Relaxed structures: Fm-3m SrF2(110) on I-4 ZnGa2Te4(100)

3 cells of SrF2(110) on 1 of ZnGa2Te4(100), with [001] along [010]; the film is strained by +3.5% and −3.5% in the plane and +0.3% along its normal. The learned potential PET-MAD placed the film on the substrate, for up to three pairs of terminations. DFT then relaxed up to 6 Å on each side of the interface, with the rest of the substrate held and the rest of the film rigid, and the same atoms of each slab alone.

The interface (54 F, 16 Ga, 27 Sr, 32 Te and 8 Zn atoms), relaxed in r2SCAN+rVV10:
137
Lattice="5.9775 0 0 0 11.8225 0 0 0 57.6" pbc="T T F"
Te 4.536 7.309 7
Te 1.435 10.416 7.087
Ga 5.94 8.798 8.506
Zn 3.367 6.391 9.022
Ga 2.614 11.374 9.089
Te 1.415 1.615 10.092
Te 4.578 4.334 10.113
Te 1.5 7.566 10.354
Te 4.485 10.184 10.35
Zn 0.006 0.038 11.736
Ga 3.004 2.971 11.732
Ga 0.007 5.898 11.725
Te 4.397 7.489 13.123
Te 1.596 10.245 13.139
Te 4.569 1.577 13.327
Te 1.393 4.334 13.311
Ga 2.989 0 14.72
Zn 2.989 5.911 14.72
Ga 0 8.867 14.72
Te 1.409 1.577 16.112
Te 4.585 4.334 16.128
Te 1.58 7.489 16.316
Te 4.381 10.245 16.3
Zn 0 0 17.708
Ga 2.989 2.956 17.708
Ga 0 5.911 17.708
Te 4.397 7.489 19.101
Te 1.596 10.245 19.117
Te 4.569 1.577 19.304
Te 1.393 4.334 19.288
Ga 2.989 0 20.697
Zn 2.989 5.911 20.697
Ga 0 8.867 20.697
Te 1.409 1.577 22.09
Te 4.585 4.334 22.106
Te 1.58 7.489 22.293
Te 4.381 10.245 22.277
Zn 0 0 23.686
Ga 2.989 2.956 23.686
Ga 0 5.911 23.686
Te 4.397 7.489 25.078
Te 1.596 10.245 25.094
Te 4.569 1.577 25.282
Te 1.393 4.334 25.266
Zn 2.975 5.956 26.669
Ga 5.968 8.878 26.668
Ga 2.974 11.81 26.687
Te 1.495 1.647 28.077
Te 4.46 4.264 28.053
Te 1.559 7.523 28.323
Te 4.396 10.237 28.28
Ga 0.387 5.412 29.269
Zn 5.617 0.464 29.421
Ga 3.082 2.839 29.906
Te 1.562 4.458 31.271
Te 4.279 1.195 31.432
F 4.99 7.715 34.245
F 4.987 11.634 34.237
F 1.842 11.654 34.234
F 1.874 3.771 34.262
F 4.993 3.793 34.288
F 1.844 7.714 34.258
Sr 0.423 1.814 34.352
Sr 0.422 5.752 34.422
Sr 0.435 9.68 34.399
Sr 3.422 3.765 36.217
Sr 3.416 7.713 36.204
Sr 3.412 11.655 36.193
F 1.9 1.799 36.292
F 4.933 1.789 36.289
F 1.908 5.739 36.319
F 4.923 5.751 36.327
F 1.905 9.684 36.308
F 4.929 9.682 36.304
Sr 0.427 1.794 38.334
F 1.946 3.765 38.316
F 4.888 3.764 38.314
F 1.945 7.712 38.313
F 4.885 7.714 38.317
Sr 0.425 9.682 38.345
F 1.947 11.65 38.309
F 4.881 11.651 38.309
Sr 0.428 5.739 38.351
F 1.898 1.797 40.36
F 4.932 1.798 40.36
Sr 3.415 3.768 40.36
F 1.898 5.738 40.36
F 4.932 5.739 40.36
Sr 3.415 7.709 40.36
F 1.898 9.678 40.36
F 4.932 9.68 40.36
Sr 3.415 11.65 40.36
Sr 0.427 1.798 42.407
F 1.944 3.769 42.407
F 4.886 3.767 42.407
Sr 0.427 5.739 42.407
F 1.944 7.71 42.407
F 4.886 7.708 42.407
Sr 0.427 9.68 42.407
F 4.886 11.649 42.407
F 1.944 11.651 42.407
F 1.898 1.797 44.455
F 4.932 1.798 44.454
Sr 3.415 3.768 44.455
F 1.898 5.738 44.455
F 4.932 5.739 44.454
Sr 3.415 7.709 44.455
F 1.898 9.678 44.455
F 4.932 9.68 44.454
Sr 3.415 11.65 44.455
Sr 0.427 1.798 46.476
F 1.949 3.767 46.513
F 4.885 3.767 46.512
Sr 0.427 5.739 46.476
F 1.949 7.708 46.513
F 4.885 7.708 46.512
Sr 0.427 9.68 46.476
F 1.949 11.649 46.513
F 4.885 11.649 46.512
F 1.902 1.795 48.517
F 4.927 1.795 48.519
F 1.902 5.736 48.517
F 4.927 5.736 48.519
F 1.902 9.677 48.517
F 4.927 9.677 48.519
Sr 3.415 3.766 48.622
Sr 3.415 7.707 48.622
Sr 3.415 11.648 48.622
Sr 0.427 1.794 50.422
Sr 0.427 5.735 50.422
Sr 0.427 9.675 50.422
F 1.835 3.764 50.58
F 4.996 3.764 50.582
F 1.835 7.705 50.58
F 4.996 7.705 50.582
F 1.835 11.646 50.58
F 4.996 11.645 50.582

The strained slab of Fm-3m SrF2(110) alone (54 F and 27 Sr atoms), relaxed in r2SCAN+rVV10:
81
Lattice="5.9775 0 0 0 11.8225 0 0 0 30.24" pbc="T T F"
F 1.827 3.75 6.947
F 4.988 3.75 6.947
F 1.826 7.691 6.948
F 4.988 7.69 6.944
F 1.826 11.632 6.946
F 4.986 11.631 6.948
Sr 0.419 1.779 7.105
Sr 0.419 5.72 7.104
Sr 0.419 9.661 7.104
Sr 3.407 3.752 8.902
Sr 3.407 7.692 8.904
Sr 3.408 11.633 8.904
F 1.894 1.78 9.011
F 4.919 1.781 9.011
F 1.895 5.721 9.01
F 4.919 5.722 9.01
F 1.895 9.663 9.011
F 4.919 9.662 9.011
F 1.94 3.753 11.017
F 4.876 3.752 11.017
F 1.939 7.694 11.017
F 4.874 7.694 11.017
F 1.94 11.633 11.017
F 4.875 11.634 11.017
Sr 0.417 1.782 11.052
Sr 0.418 5.723 11.052
Sr 0.418 9.663 11.052
F 1.888 1.782 13.074
F 4.923 1.784 13.073
Sr 3.406 3.754 13.074
F 1.888 5.723 13.074
F 4.923 5.725 13.073
Sr 3.406 7.694 13.074
F 1.888 9.664 13.074
F 4.923 9.665 13.073
Sr 3.406 11.635 13.074
Sr 0.417 1.783 15.121
F 1.934 3.754 15.121
F 4.877 3.752 15.121
Sr 0.417 5.724 15.121
F 1.934 7.695 15.121
F 4.877 7.693 15.121
Sr 0.417 9.665 15.121
F 1.934 11.636 15.121
F 4.877 11.634 15.121
F 1.888 1.782 17.168
F 4.923 1.784 17.168
Sr 3.406 3.754 17.168
F 1.888 5.723 17.168
F 4.923 5.725 17.168
Sr 3.406 7.694 17.168
F 1.888 9.664 17.168
F 4.923 9.665 17.168
Sr 3.406 11.635 17.168
Sr 0.418 1.783 19.19
F 1.94 3.752 19.226
F 4.875 3.752 19.226
Sr 0.418 5.724 19.19
F 1.94 7.693 19.226
F 4.875 7.693 19.226
Sr 0.418 9.665 19.19
F 1.94 11.634 19.226
F 4.875 11.634 19.226
F 1.893 1.781 21.231
F 4.918 1.781 21.232
F 1.893 5.721 21.231
F 4.918 5.721 21.232
F 1.893 9.662 21.231
F 4.918 9.662 21.232
Sr 3.406 3.751 21.336
Sr 3.406 7.692 21.336
Sr 3.406 11.633 21.336
Sr 0.418 1.779 23.136
Sr 0.418 5.72 23.136
Sr 0.418 9.661 23.136
F 1.826 3.75 23.294
F 4.987 3.749 23.296
F 1.826 7.691 23.294
F 4.987 7.69 23.296
F 1.826 11.632 23.294
F 4.987 11.631 23.296
